Relaxed surfaces of Ac2Pd2Pb (P4/mbm)

Miller indices refer to the conventional cell with roughly a = 8.2 Å, c = 4.2 Å. A slab's termination, or an adsorbate's site, needn't be the most stable one. Unless it was free, the lattice is the bulk crystal's, which may come from another functional.

A (201) slab with C added as an adsorbate (12 Ac, 1 C, 6 Pb and 12 Pd atoms), relaxed in RPBE with the first 16 atoms held:
31
Lattice="8.3456 0 0 0 11.7744 0 0 0 23.1268" pbc="T T F"
Pd 7.117 2.146 6.965
Pd 5.402 8.033 6.965
Ac 5.611 4.833 7.079
Ac 6.907 10.72 7.079
Pb 4.173 1.355 7.328
Pb 0 7.242 7.328
Ac 1.455 3.887 7.851
Ac 2.717 9.774 7.851
Pd 1.04 0.681 8.005
Pd 3.133 6.568 8.005
Pd 7.398 5.121 9.513
Pd 5.12 11.008 9.513
Ac 6.85 1.871 9.94
Ac 5.669 7.758 9.94
Pb 4.173 4.366 10.313
Pb 0 10.253 10.313
Ac 2.716 0.958 10.716
Ac 1.49 6.84 10.667
Pd 0.999 3.63 11.075
Pd 3.174 9.431 11.079
Pd 7.298 8 12.6
Ac 6.944 4.9 12.798
Ac 5.461 10.697 12.846
Pd 5.685 2.201 12.879
C 3.95 1.173 13.004
Pb 8.271 1.302 13.273
Pb 4.138 7.252 13.261
Ac 2.827 3.68 13.536
Pd 1.262 6.478 13.649
Ac 1.355 9.595 13.63
Pd 2.429 0.5 14.119

A (201) slab with C added as an adsorbate (12 Ac, 1 C, 6 Pb and 12 Pd atoms), relaxed in RPBE with the first 16 atoms held:
31
Lattice="8.3456 0 0 0 11.7744 0 0 0 23.1268" pbc="T T F"
Pd 7.117 2.146 6.965
Pd 5.402 8.033 6.965
Ac 5.611 4.833 7.079
Ac 6.907 10.72 7.079
Pb 4.173 1.355 7.328
Pb 0 7.242 7.328
Ac 1.455 3.887 7.851
Ac 2.717 9.774 7.851
Pd 1.04 0.681 8.005
Pd 3.133 6.568 8.005
Pd 7.398 5.121 9.513
Pd 5.12 11.008 9.513
Ac 6.85 1.871 9.94
Ac 5.669 7.758 9.94
Pb 4.173 4.366 10.313
Pb 0 10.253 10.313
Ac 2.681 1.033 10.678
Ac 1.654 6.897 10.841
Pd 0.936 3.639 11.107
Pd 3.197 9.623 11.137
C 4.296 5.821 12.16
Pd 5.23 2.177 12.623
Pd 7.333 8.27 12.624
Ac 6.735 5.034 12.733
Ac 5.632 10.879 12.776
Pb 8.341 1.582 13.241
Ac 2.783 4.203 13.511
Pb 4.127 7.723 13.479
Ac 1.362 9.982 13.565
Pd 2.923 0.834 13.658
Pd 1.096 6.815 13.828

A (201) slab (12 Ac, 6 Pb and 12 Pd atoms), relaxed in RPBE with the first 16 atoms held:
30
Lattice="8.3456 0 0 0 11.7744 0 0 0 23.1268" pbc="T T F"
Pd 7.117 2.146 6.965
Pd 5.402 8.033 6.965
Ac 5.611 4.833 7.079
Ac 6.907 10.72 7.079
Pb 4.173 1.355 7.328
Pb 0 7.242 7.328
Ac 1.455 3.887 7.851
Ac 2.717 9.774 7.851
Pd 1.04 0.681 8.005
Pd 3.133 6.568 8.005
Pd 7.398 5.121 9.513
Pd 5.12 11.008 9.513
Ac 6.85 1.871 9.94
Ac 5.669 7.758 9.94
Pb 4.173 4.366 10.313
Pb 0 10.253 10.313
Ac 2.678 0.979 10.689
Ac 1.495 6.865 10.69
Pd 0.957 3.617 11.105
Pd 3.218 9.506 11.106
Pd 5.22 2.159 12.635
Pd 7.3 8.043 12.641
Ac 6.885 4.851 12.784
Ac 5.638 10.739 12.783
Pb 0.004 1.501 13.293
Pb 4.171 7.388 13.293
Ac 2.729 3.902 13.554
Ac 1.444 9.79 13.555
Pd 2.955 0.71 13.668
Pd 1.227 6.599 13.674

A (201) slab with CH3 added as an adsorbate (12 Ac, 1 C, 3 H, 6 Pb and 12 Pd atoms), relaxed in RPBE with the first 16 atoms held:
34
Lattice="8.3456 0 0 0 11.7744 0 0 0 23.1268" pbc="T T F"
Pd 7.117 2.146 6.965
Pd 5.402 8.033 6.965
Ac 5.611 4.833 7.079
Ac 6.907 10.72 7.079
Pb 4.173 1.355 7.328
Pb 0 7.242 7.328
Ac 1.455 3.887 7.851
Ac 2.717 9.774 7.851
Pd 1.04 0.681 8.005
Pd 3.133 6.568 8.005
Pd 7.398 5.121 9.513
Pd 5.12 11.008 9.513
Ac 6.85 1.871 9.94
Ac 5.669 7.758 9.94
Pb 4.173 4.366 10.313
Pb 0 10.253 10.313
Ac 2.703 0.94 10.705
Ac 1.511 6.882 10.667
Pd 0.993 3.611 11.078
Pd 3.234 9.491 11.146
Pd 7.337 7.919 12.515
Pd 5.265 2.11 12.665
Ac 6.91 4.811 12.763
Ac 5.737 10.701 12.977
Pb 0.054 1.577 13.196
Pb 4.143 7.322 13.236
Ac 2.76 3.855 13.548
Pd 1.262 6.535 13.635
Pd 2.961 0.659 13.655
Ac 1.273 9.778 13.67
C 7.441 10.338 15.292
H 7.576 9.317 15.712
H 6.483 10.682 15.74
H 8.184 11.001 15.79

A (201) slab with CH3 added as an adsorbate (12 Ac, 1 C, 3 H, 6 Pb and 12 Pd atoms), relaxed in RPBE with the first 16 atoms held:
34
Lattice="8.3456 0 0 0 11.7744 0 0 0 23.1268" pbc="T T F"
Pd 7.117 2.146 6.965
Pd 5.402 8.033 6.965
Ac 5.611 4.833 7.079
Ac 6.907 10.72 7.079
Pb 4.173 1.355 7.328
Pb 0 7.242 7.328
Ac 1.455 3.887 7.851
Ac 2.717 9.774 7.851
Pd 1.04 0.681 8.005
Pd 3.133 6.568 8.005
Pd 7.398 5.121 9.513
Pd 5.12 11.008 9.513
Ac 6.85 1.871 9.94
Ac 5.669 7.758 9.94
Pb 4.173 4.366 10.313
Pb 0 10.253 10.313
Ac 2.706 0.956 10.683
Ac 1.483 6.852 10.671
Pd 0.959 3.598 11.08
Pd 3.246 9.482 11.121
Pd 5.085 2.179 12.522
Pd 7.318 8.016 12.616
Ac 6.915 4.796 12.786
Ac 5.612 10.721 12.878
Pb 0.15 1.389 13.216
Pb 4.171 7.216 13.214
Ac 2.708 3.81 13.571
Ac 1.471 9.711 13.562
Pd 1.226 6.525 13.653
Pd 2.912 0.513 13.928
H 4.441 10.22 15.411
C 4.282 11.322 15.39
H 5.28 0.029 15.466
H 3.784 11.553 16.345
